Relaxed point defects in SrB4O7 (C2)

Each is one defect in a periodic cell, named by the atoms that it adds and removes. Nearby atoms may have rearranged, and its site needn't be the most stable one. Unless it was free, the lattice is the bulk crystal's, which may come from another functional.

One interstitial H atom (B20HO35Sr5, net moment 1 μB), relaxed in r2SCAN with the lattice free:
61
Lattice="4.1273 -6.3708 4.0873 -5.9016 -6.3871 -0.0057 1.7449 -8.5053 -4.0943" pbc="T T T"
B -1.545 -10.704 -3.394
B -3.052 -12.733 -3.306
O -0.991 -15.3 -2.176
O -0.806 -10.861 -2.183
O -0.795 -6.643 -2.206
Sr 0.926 -12.603 -1.977
Sr 0.873 -8.528 -2.041
Sr 0.885 -4.292 -2.02
O -3.366 -13.02 -1.916
O 2.573 -10.79 -1.913
O -3.359 -8.755 -1.927
B -1.114 -19.1 -0.796
B -1.135 -14.869 -0.793
B -1.117 -10.581 -0.79
B -1.075 -6.342 -0.807
B 3.286 -14.965 -0.712
B -2.607 -12.841 -0.721
B 3.292 -10.676 -0.686
B -2.615 -8.569 -0.716
O -1.344 -17.695 -0.554
O -1.322 -13.448 -0.633
O -1.337 -9.176 -0.574
O -1.312 -4.935 -0.599
O 3.45 -13.444 -0.435
O -2.43 -11.323 -0.412
O -2.408 -7.07 -0.404
O 3.468 -9.191 -0.335
O 0.07 -6.852 -0.078
O -0.017 -19.608 -0.012
O -0.006 -15.357 -0.044
O -0.016 -11.08 0.004
O -0.017 -2.625 0.044
O 2.397 -15.57 0.384
O 2.397 -11.32 0.383
O -3.488 -9.197 0.379
O -4.606 -7.067 0.444
O 2.46 -7.06 0.406
O -3.458 -4.961 0.419
O 1.305 -17.693 0.571
O 1.305 -13.432 0.555
O 1.322 -9.173 0.604
O 1.333 -4.929 0.601
B 2.589 -12.831 0.684
B -3.293 -10.701 0.698
B 2.609 -8.569 0.735
B -3.333 -6.471 0.661
B 1.078 -14.845 0.762
B 1.086 -10.584 0.801
B 1.122 -6.348 0.782
B 1.1 -2.074 0.762
H -1.157 -6.188 1.574
O -2.538 -10.861 1.901
O 3.351 -8.742 1.943
Sr -0.908 -12.79 2.005
Sr -0.877 -8.565 2.067
O 0.774 -10.89 2.189
O 0.857 -6.7 2.161
B 3.034 -8.469 3.331
B 1.53 -10.711 3.393
O 2.82 -7.059 3.564
O 1.704 -9.197 3.695
